Relaxed point defects in CdMg15O16 (P4/mmm)

Each is one defect in a periodic cell, named by the atoms that it adds and removes. Nearby atoms may have rearranged, and its site needn't be the most stable one. Unless it was free, the lattice is the bulk crystal's, which may come from another functional.

O in place of one Cd atom (Cd3Mg60O65, charge -3, atomic moments summing to 0.9 μB), loosely relaxed in r2SCAN:
128
Lattice="8.5126 0 0 0 8.5126 0 0 0 16.9869" pbc="T T T"
Mg 6.547 1.852 0.017
Mg 2.058 2.066 0.019
O 6.397 4.192 0.007
O 2.151 4.263 0.018
Cd 4.294 4.263 0.006
Mg 2.056 6.45 0.016
Mg 6.562 6.726 0.007
O 0.049 2.124 0.09
O 0.04 6.39 0.086
O 6.14 0.027 0.579
Mg 2.038 0.001 2.121
Mg 8.509 2.059 2.141
Mg 8.508 6.453 2.139
O 2.137 2.134 2.197
Mg 4.282 2.092 2.18
Mg 2.124 4.257 2.176
Mg 6.415 4.253 2.158
O 2.137 6.381 2.191
Mg 4.283 6.423 2.178
O 6.394 2.169 2.291
O 4.259 4.258 2.344
O 6.394 6.346 2.273
O 0.014 0 2.436
O 4.147 0 2.413
Mg 6.462 0.006 2.382
O 0.02 4.258 2.354
Mg 2.131 2.123 4.285
Mg 6.395 2.16 4.325
Mg 0.009 4.256 4.324
O 2.139 4.257 4.345
Mg 4.262 4.257 4.328
Mg 2.132 6.391 4.283
Mg 6.395 6.354 4.319
Mg 0.033 0.001 4.379
O 2.12 0 4.391
Mg 4.221 0.001 4.358
O 6.377 -0.001 4.393
O 0.013 2.136 4.372
O 4.256 2.136 4.365
O 6.389 4.258 4.379
O 0.012 6.378 4.37
O 4.258 6.377 4.363
O 0.003 0 6.44
Mg 2.133 0 6.409
O 4.258 0 6.436
Mg 6.385 0 6.405
Mg 0.01 2.135 6.402
O 2.135 2.133 6.425
Mg 4.256 2.134 6.402
O 6.387 2.132 6.43
O 0.008 4.256 6.429
Mg 2.135 4.256 6.393
O 4.26 4.257 6.432
Mg 6.388 4.257 6.411
Mg 0.009 6.377 6.401
O 2.135 6.38 6.424
Mg 4.257 6.379 6.401
O 6.387 6.381 6.429
Mg 0.003 0 8.474
O 2.135 0 8.472
Mg 4.262 0 8.48
O 6.386 0 8.472
O 0.003 2.132 8.475
Mg 2.135 2.138 8.483
O 4.26 2.132 8.483
Mg 6.384 2.132 8.486
Mg 0.007 4.256 8.48
O 2.133 4.256 8.48
Mg 4.255 4.256 8.492
O 6.385 4.256 8.486
O 0.003 6.38 8.474
Mg 2.135 6.375 8.482
O 4.26 6.381 8.482
Mg 6.384 6.38 8.485
O 0.003 0 10.495
Mg 2.151 0 10.534
O 4.275 0 10.516
Mg 6.38 -0.001 10.545
O 2.137 2.137 10.535
O 6.381 2.132 10.539
O 0.003 4.256 10.526
O 4.257 4.256 10.55
O 2.138 6.375 10.534
O 6.382 6.379 10.538
Mg 0.01 2.149 10.552
Mg 4.254 2.135 10.58
Mg 2.125 4.256 10.586
Mg 6.391 4.256 10.575
Mg 0.01 6.363 10.551
Mg 4.254 6.377 10.58
O 2.205 0 12.525
Mg 0.043 8.512 12.509
Mg 4.23 0 12.597
O 0 2.139 12.561
O 4.259 2.134 12.627
O 2.129 4.256 12.64
O 6.386 4.256 12.618
O 0 6.371 12.558
O 4.261 6.378 12.627
O 6.378 8.511 12.572
Mg 2.093 2.11 12.713
Mg 6.42 2.164 12.67
Mg 0.007 4.255 12.688
Mg 4.252 4.255 12.655
Mg 6.42 6.346 12.671
Mg 2.095 6.402 12.71
O 0.306 8.499 14.347
O 4.248 0 14.615
Mg 6.265 0.002 14.561
O 4.252 4.255 14.643
O 6.353 2.146 14.742
O 0.003 4.278 14.665
O 2.152 2.132 14.827
Mg 4.259 2.169 14.803
Mg 2.077 4.256 14.813
Mg 6.442 4.25 14.834
Mg 4.264 6.343 14.802
O 2.163 6.377 14.828
O 6.353 6.362 14.751
Mg 2.166 8.509 14.838
Mg 8.477 1.806 15.026
Mg 8.482 6.665 14.999
O 7.451 0.004 15.992
O 2.039 0 16.979
Cd 4.162 0.004 16.985
O 4.232 2.134 16.973
Cd 8.511 4.258 16.967
O 4.262 6.388 16.973

Mg in place of one O atom (Cd4Mg61O63, charge +2), loosely relaxed in r2SCAN:
128
Lattice="8.5126 0 0 0 8.5126 0 0 0 16.9869" pbc="T T T"
O 1.978 0.196 0.038
O 4.317 2.126 0.021
Mg 6.299 2.115 0.004
Mg 2.084 6.271 0.002
O 4.222 6.409 0.008
Cd 4.2 8.501 0.004
O 2.148 4.25 0.06
Mg 2.45 2.304 0.343
Cd 8.366 8.158 0.413
O 2.1 6.414 2.148
O 6.422 6.415 2.126
O 6.405 2.116 2.177
Mg 6.4 4.252 2.238
Mg 4.258 6.391 2.238
Mg 2.141 0.012 2.331
O 4.252 0.016 2.332
Mg 6.336 0.015 2.336
O 2.169 2.151 2.27
Mg 2.134 4.296 2.301
O 4.268 4.26 2.328
Mg 0.008 6.236 2.338
Mg 4.328 2.141 2.352
Mg 8.511 2.139 2.411
O 0.01 4.217 2.353
O 0.015 0.059 2.455
O 2.133 4.279 4.342
O 6.389 4.266 4.324
O 0 6.376 4.348
O 4.26 6.394 4.313
O 2.138 0.004 4.362
O 6.375 0.004 4.355
O 0 2.14 4.396
Mg 2.145 2.143 4.395
O 4.275 2.135 4.36
Mg 6.389 2.141 4.401
Mg 4.266 4.276 4.377
Mg 8.511 4.252 4.416
Mg 2.137 6.397 4.376
Mg 6.38 6.386 4.364
Mg 0 8.507 4.433
Mg 4.253 8.51 4.4
Mg 2.131 0.008 6.443
O 4.254 0.004 6.432
Mg 6.375 0.005 6.441
O 8.508 0.004 6.437
O 2.131 2.141 6.426
Mg 4.256 2.14 6.438
O 6.381 2.14 6.43
Mg 2.131 4.271 6.433
O 4.257 4.272 6.419
Mg 6.378 4.27 6.436
O 8.508 4.269 6.438
O 2.129 6.395 6.418
Mg 4.255 6.392 6.433
O 6.378 6.391 6.413
Mg 8.509 6.388 6.439
Mg 8.511 2.14 6.453
O 2.124 0.01 8.495
Mg 4.252 0.007 8.495
O 6.376 0.007 8.493
Mg 8.505 0.007 8.489
Mg 2.126 2.142 8.486
O 4.247 2.141 8.487
Mg 6.369 2.141 8.487
O 8.505 2.142 8.492
O 2.125 4.271 8.489
Mg 4.251 4.272 8.49
O 6.374 4.272 8.495
Mg 8.505 4.278 8.49
Mg 2.124 6.395 8.491
O 4.251 6.395 8.498
Mg 6.375 6.395 8.492
O 8.505 6.399 8.49
Mg 2.119 0.009 10.543
Mg 6.376 0.006 10.544
Mg 4.227 2.142 10.531
O 6.35 2.142 10.545
Mg 8.498 2.144 10.515
Mg 2.122 4.27 10.539
Mg 6.365 4.279 10.548
O 8.5 4.294 10.545
Mg 8.5 6.416 10.539
O 4.251 0.011 10.565
O 8.5 0.007 10.553
O 2.122 2.144 10.551
O 4.243 4.272 10.571
O 2.118 6.393 10.572
Mg 4.248 6.396 10.558
O 6.374 6.4 10.584
Mg 6.275 2.138 12.544
O 8.487 2.15 12.514
Mg 8.502 4.358 12.543
O 2.119 0.006 12.62
Mg 4.265 0.005 12.595
Mg 8.496 0.004 12.594
Mg 2.118 2.146 12.582
O 4.217 2.139 12.646
Mg 4.232 4.278 12.616
Mg 2.118 6.376 12.61
Mg 6.369 6.407 12.644
O 6.378 0.026 12.668
O 2.105 4.268 12.654
O 6.369 4.265 12.658
O 4.24 6.4 12.671
O 8.502 6.426 12.675
Mg 8.221 2.397 14.33
O 8.484 4.297 14.597
Mg 2.234 8.41 14.576
O 4.24 0.017 14.658
O 0.018 0.103 14.689
Mg 4.24 2.145 14.715
Mg 2.102 4.268 14.737
O 4.22 4.264 14.665
Mg 6.329 4.317 14.745
Mg 4.252 6.387 14.747
Mg 6.372 0.018 14.758
O 2.082 2.119 14.803
O 6.327 2.172 14.772
Mg 8.501 6.344 14.786
O 2.126 6.401 14.839
O 6.365 6.403 14.835
Mg 0.791 1.271 15.98
O 6.387 0.059 16.894
O 0.017 6.137 16.906
Cd 0.019 3.705 16.983
O 6.422 4.241 16.985
Cd 4.297 4.294 16.982
Mg 6.387 6.288 16.962

Mg in place of one O atom (Cd4Mg61O63, charge +4), loosely relaxed in r2SCAN:
128
Lattice="8.5126 0 0 0 8.5126 0 0 0 16.9869" pbc="T T T"
O 1.853 0.127 0.031
Mg 6.215 2.188 0.032
O 6.438 4.171 0.011
O 4.274 6.414 0.026
Mg 2.351 2.163 0.115
O 2.096 4.201 0.052
Cd 8.387 7.767 0.834
O 6.398 2.148 2.129
O 2.125 2.151 2.143
O 2.029 6.41 2.107
O 6.516 6.444 2.052
Mg 4.259 6.409 2.232
O 4.272 0.031 2.277
Mg 2.146 0.051 2.333
Mg 4.27 2.159 2.323
Mg 2.158 4.249 2.266
Mg 6.375 4.241 2.268
O 8.511 4.165 2.313
O 4.273 4.281 2.281
Mg 6.346 0.089 2.417
Mg 0 2.192 2.516
O -0.001 0.238 2.563
Mg 0.031 6.071 2.567
O 2.15 0.014 4.35
O 4.262 2.149 4.324
O 2.123 4.28 4.31
O 6.396 4.286 4.31
O 4.266 6.406 4.28
Mg 4.25 0.011 4.415
O 6.365 0.017 4.38
Mg 2.151 2.149 4.427
Mg 6.367 2.161 4.445
O 8.511 2.171 4.448
Mg 4.26 4.287 4.379
Mg 2.161 6.404 4.419
Mg 6.364 6.402 4.436
O 8.51 6.376 4.427
Mg 0.007 0.014 4.505
Mg 0.003 4.224 4.498
O 4.254 0.01 6.426
O 2.14 2.147 6.425
O 6.372 2.152 6.434
O 4.257 4.279 6.403
O 2.142 6.397 6.422
O 6.371 6.396 6.432
O 0.001 0.009 6.463
Mg 2.141 0.011 6.468
Mg 6.37 0.014 6.476
Mg 0 2.142 6.49
Mg 4.255 2.147 6.456
O -0.001 4.274 6.462
Mg 2.141 4.277 6.46
Mg 6.372 4.278 6.468
Mg 0.001 6.392 6.489
Mg 4.256 6.398 6.465
O 2.132 0.009 8.495
Mg 4.254 0.012 8.499
O 6.376 0.012 8.498
Mg 8.511 0.009 8.503
Mg 2.136 2.143 8.482
O 4.253 2.146 8.484
Mg 6.37 2.146 8.491
O 8.509 2.143 8.49
O 2.135 4.276 8.489
Mg 4.253 4.274 8.495
O 6.371 4.276 8.498
Mg 8.51 4.28 8.498
Mg 2.133 6.397 8.5
O 4.253 6.397 8.504
Mg 6.375 6.399 8.505
O 8.512 6.402 8.501
Mg 2.134 0.005 10.524
Mg 6.372 0.009 10.53
O 8.511 0.008 10.546
O 2.142 2.145 10.523
Mg 4.25 2.144 10.509
O 6.356 2.146 10.542
Mg 8.503 2.146 10.483
Mg 2.132 4.277 10.519
Mg 6.365 4.281 10.529
O 8.51 4.288 10.532
Mg 4.252 6.398 10.549
Mg 8.508 6.411 10.522
O 4.251 0.019 10.573
O 4.244 4.266 10.58
O 2.131 6.395 10.583
O 6.373 6.402 10.578
Mg 8.51 -0.001 12.539
Mg 2.132 2.139 12.478
Mg 6.338 2.142 12.515
O -0.001 2.155 12.479
Mg 8.505 4.355 12.502
Mg 4.257 0.016 12.594
O 2.143 0.05 12.648
Mg 4.236 4.268 12.604
O 6.369 4.261 12.645
Mg 2.136 6.391 12.601
Mg 6.361 6.409 12.597
O 8.511 6.402 12.623
O 6.365 0.037 12.653
O 4.227 2.141 12.696
O 2.112 4.226 12.681
O 4.244 6.399 12.672
Mg 8.397 2.417 14.298
O 0.003 8.46 14.537
O 8.479 4.321 14.597
Mg 2.158 8.46 14.637
O 4.244 0.07 14.711
Mg 4.388 2.14 14.707
O 4.222 4.208 14.697
Mg 2.089 4.281 14.719
Mg 6.368 4.307 14.662
Mg 4.246 6.396 14.694
Mg 8.506 6.394 14.653
Mg 6.429 8.511 14.679
O 6.489 2.19 14.836
O 2.177 6.391 14.826
O 6.316 6.395 14.829
O 1.643 2.089 15.175
Mg 0.239 0.86 16.106
O 0.002 6.166 16.632
O 6.819 0.338 16.789
O 4.274 2.11 16.917
Cd 0.017 4.032 16.931
Mg 6.39 6.217 16.872
Mg 2.106 6.326 16.916
Cd 4.255 4.288 16.97
Cd 4.311 8.497 16.979

Mg in place of one O atom (Cd4Mg61O63, charge -2), loosely relaxed in r2SCAN:
128
Lattice="8.5126 0 0 0 8.5126 0 0 0 16.9869" pbc="T T T"
Cd 4.581 0.189 0.015
Mg 2.112 2.083 0.038
O 2.043 4.305 0.013
O 0.059 6.32 0.049
Mg 2.113 6.405 0.013
O 4.242 6.471 0.026
Mg 6.487 6.343 0.137
Cd 0.072 0.108 0.364
O 3.971 2.283 0.519
O 6.305 4.478 0.539
Mg 5.898 2.59 0.713
Mg 2.095 4.267 2.187
Mg 0.024 6.349 2.236
O 2.132 6.41 2.237
Mg 4.251 6.415 2.209
Mg 2.156 0.009 2.302
O 6.393 6.516 2.328
O 4.236 0.023 2.44
Mg 6.401 0.089 2.413
O 2.029 2.128 2.386
Mg 8.48 2.126 2.408
O 0.002 4.266 2.421
O 4.206 4.318 2.449
Mg 4.08 2.169 2.476
O 6.334 2.246 2.542
Mg 6.388 4.413 2.472
O 0.034 8.438 2.593
Mg 2.126 6.391 4.338
O 2.142 0.003 4.445
Mg 2.08 2.147 4.414
Mg 0.019 4.283 4.412
O 2.112 4.279 4.424
Mg 4.216 4.313 4.409
O 0.005 6.372 4.438
O 4.251 6.415 4.415
Mg 6.387 6.45 4.394
Mg 4.241 8.51 4.421
O 6.37 0.036 4.469
O 8.495 2.147 4.473
O 4.211 2.152 4.473
Mg 6.364 2.174 4.472
O 6.376 4.331 4.469
Mg 0.018 8.499 4.484
Mg 2.128 4.275 6.44
Mg 0.011 6.38 6.446
Mg 4.251 6.396 6.436
O 0.005 0.004 6.484
O 4.257 0.009 6.475
Mg 6.377 0.008 6.462
Mg 0.002 2.145 6.464
O 2.119 2.138 6.469
Mg 4.238 2.143 6.459
O 6.377 2.148 6.48
O 0.003 4.265 6.474
O 4.251 4.274 6.464
Mg 6.383 4.291 6.453
O 2.132 6.392 6.454
O 6.385 6.408 6.465
Mg 2.141 8.51 6.451
O 0.012 2.13 8.484
Mg 2.139 2.131 8.484
O 4.262 2.13 8.484
Mg 6.391 2.129 8.48
Mg 0.017 4.264 8.484
O 2.14 4.261 8.485
Mg 4.259 4.263 8.48
O 6.392 4.258 8.477
O 0.013 6.386 8.484
Mg 2.14 6.385 8.485
O 4.262 6.384 8.484
Mg 6.391 6.382 8.479
Mg 0.016 8.509 8.487
O 2.139 8.512 8.489
Mg 4.258 8.507 8.486
O 6.393 8.509 8.481
Mg 0.046 2.122 10.501
O 2.16 2.123 10.503
Mg 4.266 2.12 10.51
O 6.406 2.105 10.477
O 4.272 4.248 10.501
Mg 6.399 4.24 10.495
O 0.03 4.26 10.492
Mg 2.158 4.261 10.532
Mg 0.033 6.39 10.522
O 2.147 6.379 10.521
Mg 4.257 6.37 10.533
O 6.399 6.355 10.491
O 0.027 8.508 10.5
Mg 2.144 8.497 10.533
O 4.265 8.498 10.5
Mg 6.403 8.476 10.495
O 0.087 2.132 12.474
O 4.274 2.104 12.514
Mg 6.422 2.084 12.465
O 6.413 4.198 12.479
Mg 0.06 4.298 12.516
Mg 6.419 6.279 12.526
O 0.04 6.393 12.535
O 6.406 8.433 12.457
Mg 4.238 8.47 12.542
Mg 2.207 2.117 12.571
O 2.177 4.248 12.56
Mg 4.27 4.254 12.568
O 4.26 6.358 12.559
Mg 0.062 8.481 12.566
O 2.158 8.501 12.564
Mg 2.141 6.377 12.66
O 6.429 2.027 14.364
Mg 0.203 2.209 14.435
Mg 6.344 8.224 14.39
O 0.047 0.087 14.545
O 0.088 4.305 14.457
O 6.39 6.167 14.508
O 4.268 8.474 14.523
Mg 4.35 2.071 14.581
Mg 6.467 4.143 14.554
O 4.284 4.207 14.565
O 2.239 2.133 14.696
Mg 2.131 4.273 14.756
O 2.16 6.374 14.767
Mg 4.301 6.385 14.759
Mg 2.162 8.501 14.808
Mg 8.49 6.378 14.872
Mg 7.03 1.354 16.049
O 6.553 8.021 16.252
Cd 8.336 3.712 16.833
Cd 4.225 4.326 16.83
O 2.288 8.492 16.918

Mg in place of one O atom (Cd4Mg61O63, charge -4), loosely relaxed in r2SCAN:
128
Lattice="8.5126 0 0 0 8.5126 0 0 0 16.9869" pbc="T T T"
Cd 4.137 4.191 0.145
Cd 4.263 0.104 0.167
Cd 0.157 0.214 0.488
O 2.552 2.765 1.357
Mg 0.664 2.625 1.522
O 5.958 2.052 2.005
Mg 6.392 4.095 2.198
O 0.123 4.5 2.189
Mg 4.26 6.423 2.231
O 6.337 6.413 2.177
Mg 8.478 6.433 2.177
Mg 6.321 0.032 2.334
Mg 2.235 4.442 2.348
O 2.166 6.417 2.306
Mg 4.068 2.125 2.367
O 4.312 4.398 2.462
O 4.13 8.493 2.461
Mg 1.98 8.461 2.554
O 8.261 8.206 2.914
Mg 8.392 1.573 3.419
Mg 8.473 4.173 4.269
Mg 6.349 6.345 4.339
Mg 4.264 4.294 4.433
O 6.305 4.277 4.445
Mg 2.152 2.145 4.527
O 4.187 2.126 4.487
Mg 6.181 2.127 4.487
O 2.183 4.271 4.477
Mg 2.143 6.273 4.454
O 4.249 6.341 4.482
Mg 4.176 8.415 4.47
O 6.169 8.427 4.508
O 8.492 6.164 4.578
O 2.157 8.24 4.613
Mg 0.073 8.111 4.758
Mg 8.463 2.042 6.413
Mg 4.225 2.092 6.539
Mg 2.105 4.209 6.505
O 4.242 4.216 6.534
Mg 6.378 4.218 6.471
Mg 4.251 6.332 6.499
O 6.359 6.323 6.538
Mg 6.34 8.457 6.495
O 2.168 2.091 6.573
O 6.28 2.095 6.561
O 8.495 4.158 6.551
Mg 8.487 6.205 6.574
O 2.122 6.284 6.578
Mg 2.127 8.44 6.562
O 4.22 8.468 6.57
O 8.486 8.301 6.667
Mg 6.37 2.096 8.548
O 8.495 2.073 8.546
Mg 4.254 4.225 8.54
Mg 6.373 6.345 8.548
Mg 2.112 2.097 8.556
O 4.243 2.102 8.585
O 2.121 4.213 8.571
O 6.375 4.22 8.559
Mg 8.5 4.185 8.553
Mg 2.119 6.333 8.564
O 8.499 6.3 8.602
O 4.25 6.351 8.566
O 2.123 8.474 8.585
Mg 4.253 8.482 8.559
O 6.364 8.477 8.57
Mg 8.493 8.457 8.586
O 2.124 2.121 10.568
Mg 4.264 2.122 10.591
O 6.388 2.117 10.571
Mg 8.505 2.115 10.587
Mg 2.129 4.25 10.588
O 4.257 4.249 10.563
Mg 6.38 4.249 10.592
O 8.509 4.233 10.569
O 2.128 6.373 10.576
Mg 4.264 6.371 10.593
O 6.379 6.371 10.578
Mg 8.5 6.361 10.602
Mg 2.133 8.5 10.592
O 4.26 8.501 10.568
Mg 6.38 8.494 10.596
O 8.509 8.498 10.572
O 2.143 0.022 12.563
O 6.399 0.004 12.588
Mg 8.498 0.004 12.605
O 0.01 2.146 12.575
O 4.281 2.143 12.571
Mg 6.413 2.138 12.642
Mg 2.135 2.156 12.606
O 2.137 4.281 12.572
Mg 4.279 4.291 12.616
O 6.384 4.271 12.591
Mg 8.498 4.285 12.607
Mg 2.137 6.401 12.628
O 4.272 6.392 12.586
O 8.506 6.406 12.587
Mg 4.296 8.496 12.608
Mg 6.385 6.393 12.687
O 0 0.044 14.539
O 8.489 4.34 14.523
O 4.326 8.511 14.537
Mg 2.141 0.015 14.595
Mg 4.328 2.134 14.602
O 2.164 2.191 14.569
Mg 2.157 4.347 14.646
O 4.289 4.321 14.563
O 2.142 6.463 14.599
Mg 0.01 2.136 14.662
O 6.438 2.167 14.652
O 6.388 6.403 14.739
Mg 0.005 6.509 14.743
Mg 6.426 0.036 14.798
Mg 6.361 4.28 14.778
Mg 4.27 6.431 14.79
O 2.226 0.036 16.498
O 4.367 2.143 16.502
Mg 2.293 2.06 16.555
O 0.113 2.303 16.593
O 2.121 4.624 16.555
O 6.441 0.026 16.846
Cd 0.002 4.449 16.813
Mg 2.121 6.572 16.805
O 8.469 6.576 16.829
Mg 6.385 2.125 16.929
O 6.342 4.281 16.943
O 4.286 6.426 16.95
Mg 6.377 6.47 16.962

Mg in place of one O atom (Cd4Mg61O63, charge +1, atomic moments summing to 0.7 μB), loosely relaxed in r2SCAN:
128
Lattice="8.5126 0 0 0 8.5126 0 0 0 16.9869" pbc="T T T"
O 4.335 2.144 0.027
Mg 6.331 2.085 -0.001
O 6.424 4.255 0.003
Mg 2.072 6.297 0.007
O 4.218 6.398 0.006
Cd 4.197 8.502 0.004
O 2.156 4.276 0.082
Mg 2.444 2.299 0.316
Cd 8.336 8.179 0.484
O 6.397 2.105 2.201
Mg 6.405 4.241 2.225
O 2.107 6.404 2.176
Mg 4.255 6.387 2.237
O 6.406 6.398 2.158
Mg 2.126 0.005 2.323
O 2.171 2.142 2.265
Mg 4.324 2.135 2.341
Mg 2.13 4.286 2.29
O 4.268 4.255 2.34
Mg 0.004 6.232 2.343
O 4.251 0.01 2.356
Mg 6.338 0.003 2.356
Mg 8.507 2.093 2.383
O 0.008 4.204 2.358
O 0.007 8.509 2.562
O 6.386 4.259 4.338
O 4.257 6.388 4.333
O 2.144 0.002 4.384
O 6.364 -0.001 4.389
O 0.001 2.135 4.402
Mg 2.142 2.138 4.383
O 4.271 2.134 4.37
Mg 6.388 2.138 4.391
Mg 8.51 4.239 4.404
O 2.133 4.271 4.353
Mg 4.265 4.271 4.37
Mg 2.134 6.392 4.368
Mg 6.377 6.378 4.36
O 8.51 6.352 4.377
Mg 4.249 8.507 4.401
Mg 8.511 8.495 4.475
Mg 2.136 0.005 6.449
O 4.253 0.004 6.443
Mg 6.37 0.002 6.449
O 2.13 2.139 6.43
Mg 4.256 2.14 6.436
O 6.38 2.139 6.433
Mg 2.132 4.269 6.431
O 4.256 4.269 6.424
Mg 6.378 4.268 6.432
O 8.509 4.262 6.44
O 2.129 6.392 6.426
Mg 4.254 6.39 6.432
O 6.377 6.388 6.424
Mg 8.508 6.377 6.444
O 8.509 0.001 6.459
Mg 8.511 2.14 6.452
O 2.125 0.01 8.498
Mg 4.252 0.008 8.498
O 6.376 0.009 8.498
Mg 8.506 0.008 8.497
Mg 2.126 2.143 8.487
O 4.247 2.142 8.488
Mg 6.369 2.143 8.489
O 8.505 2.143 8.489
O 2.125 4.271 8.489
Mg 4.251 4.273 8.49
O 6.374 4.273 8.493
Mg 8.505 4.278 8.489
Mg 2.127 6.394 8.494
O 4.251 6.395 8.498
Mg 6.375 6.395 8.495
O 8.506 6.399 8.493
Mg 2.123 0.012 10.546
Mg 6.376 0.011 10.549
O 8.502 0.015 10.547
O 2.123 2.147 10.549
Mg 4.231 2.147 10.536
O 6.353 2.147 10.543
Mg 8.499 2.152 10.511
Mg 2.125 4.275 10.543
Mg 6.364 4.284 10.549
O 8.501 4.299 10.535
Mg 8.502 6.421 10.543
O 4.252 0.014 10.558
O 4.243 4.274 10.561
O 2.121 6.397 10.566
Mg 4.249 6.397 10.561
O 6.374 6.405 10.575
O 8.486 2.173 12.501
Mg 8.499 4.368 12.537
O 2.127 0.011 12.603
Mg 4.268 0.008 12.593
O 6.377 0.03 12.643
Mg 8.499 0.021 12.587
O 4.22 2.146 12.63
Mg 6.288 2.15 12.56
Mg 2.119 2.151 12.595
O 2.11 4.274 12.637
Mg 4.234 4.282 12.619
O 6.361 4.28 12.633
Mg 2.118 6.383 12.621
Mg 6.373 6.414 12.65
O 8.505 6.442 12.645
O 4.242 6.401 12.655
Mg 8.257 2.419 14.343
O 8.483 4.346 14.547
O 4.248 0.02 14.624
O 0.025 0.137 14.616
Mg 2.239 8.426 14.58
Mg 4.238 2.143 14.716
O 6.325 2.183 14.734
Mg 2.092 4.264 14.74
O 4.217 4.266 14.654
Mg 6.341 4.318 14.742
Mg 4.253 6.395 14.75
Mg 6.384 0.025 14.754
O 2.071 2.108 14.784
O 2.125 6.401 14.821
O 6.366 6.402 14.811
Mg 8.501 6.377 14.795
Mg 0.742 1.23 16.02
O 6.318 0.02 16.845
Cd 0.025 3.701 16.935
O 0.008 6.137 16.927
O 2.06 0.208 16.971
Cd 4.303 4.292 16.98
Mg 6.389 6.303 16.958

Mg in place of one O atom (Cd4Mg61O63, charge +3, atomic moments summing to 0.5 μB), loosely relaxed in r2SCAN:
128
Lattice="8.5126 0 0 0 8.5126 0 0 0 16.9869" pbc="T T T"
O 1.86 0.143 0.005
Mg 6.238 2.175 0.024
O 2.114 4.218 0.041
O 6.412 4.198 0.018
O 4.26 6.415 0.025
Mg 2.356 2.193 0.106
Cd 8.388 7.775 0.753
O 2.043 6.413 2.12
O 6.495 6.44 2.086
O 6.387 2.141 2.155
O 2.147 2.151 2.165
Mg 4.254 6.399 2.232
Mg 2.148 0.047 2.32
O 4.264 0.017 2.295
Mg 4.273 2.154 2.31
O 0.002 4.181 2.346
Mg 6.377 4.246 2.251
Mg 2.152 4.253 2.26
O 4.268 4.281 2.302
Mg 6.341 0.072 2.388
O 0.009 0.194 2.526
Mg 0.002 2.178 2.465
Mg 0.027 6.101 2.528
O 4.262 2.145 4.329
O 2.127 4.28 4.32
O 6.391 4.282 4.316
O 4.263 6.404 4.293
O 2.147 0.011 4.351
Mg 4.25 0.01 4.405
O 6.369 0.012 4.372
Mg 2.147 2.147 4.408
O 0 2.16 4.431
Mg 6.372 2.155 4.421
Mg 4.26 4.283 4.375
O -0.001 6.38 4.411
Mg 2.157 6.402 4.405
Mg 6.365 6.399 4.414
Mg 0.007 0.017 4.48
Mg 0.002 4.222 4.47
O 4.254 0.012 6.428
O 2.137 2.147 6.427
Mg 4.256 2.146 6.446
O 6.376 2.15 6.432
Mg 2.138 4.275 6.45
O 4.256 4.278 6.41
O 2.139 6.398 6.423
O 6.373 6.397 6.43
O 0.001 0.011 6.457
Mg 2.14 0.013 6.458
Mg 6.372 0.014 6.463
Mg 0 2.143 6.481
Mg 6.374 4.277 6.455
O 8.511 4.272 6.454
Mg 0 6.393 6.472
Mg 4.256 6.399 6.454
O 2.13 0.014 8.497
Mg 4.253 0.014 8.498
O 6.377 0.016 8.499
Mg 8.51 0.012 8.502
Mg 2.135 2.147 8.489
O 4.253 2.147 8.487
Mg 6.371 2.148 8.494
O 8.509 2.146 8.496
O 2.132 4.278 8.492
Mg 4.253 4.276 8.495
O 6.374 4.278 8.497
Mg 8.509 4.281 8.497
Mg 2.132 6.401 8.499
O 4.253 6.4 8.503
Mg 6.375 6.402 8.503
O 8.51 6.404 8.496
Mg 2.129 0.015 10.54
Mg 6.374 0.015 10.543
O 8.508 0.012 10.549
O 2.138 2.15 10.54
Mg 4.247 2.147 10.529
O 6.357 2.149 10.549
Mg 8.504 2.149 10.502
Mg 2.131 4.28 10.536
Mg 6.369 4.283 10.542
O 8.509 4.295 10.535
Mg 8.507 6.418 10.533
O 4.251 0.021 10.568
O 4.247 4.273 10.572
O 2.127 6.403 10.577
Mg 4.252 6.403 10.556
O 6.375 6.407 10.577
Mg 2.135 2.143 12.532
Mg 6.33 2.146 12.546
O 8.507 2.155 12.491
Mg 8.506 4.355 12.517
O 2.131 0.038 12.649
Mg 4.255 0.017 12.599
Mg 8.505 0.005 12.561
Mg 4.241 4.278 12.606
O 6.373 4.269 12.645
Mg 2.133 6.4 12.611
Mg 6.365 6.411 12.615
O 8.509 6.418 12.644
O 6.371 0.034 12.658
O 4.228 2.145 12.683
O 2.116 4.251 12.664
O 4.246 6.406 12.666
Mg 8.431 2.382 14.319
O -0.001 0.015 14.598
O 8.495 4.296 14.582
Mg 6.405 0.016 14.705
O 4.241 0.056 14.69
Mg 4.301 2.146 14.717
O 4.231 4.236 14.676
Mg 2.104 4.286 14.719
Mg 6.37 4.296 14.684
Mg 4.248 6.402 14.703
Mg 8.508 6.375 14.693
Mg 2.152 8.489 14.658
O 6.462 2.181 14.809
O 2.163 6.407 14.818
O 6.336 6.398 14.819
O 1.878 2.111 14.987
Mg 0.248 0.979 16.169
O 0.012 6.079 16.686
O 6.674 0.226 16.831
O 4.281 2.107 16.945
Cd 0.012 3.869 16.939
Mg 6.382 6.223 16.88
Mg 2.105 6.29 16.918
Cd 4.261 4.282 16.968
Cd 4.286 8.501 16.977
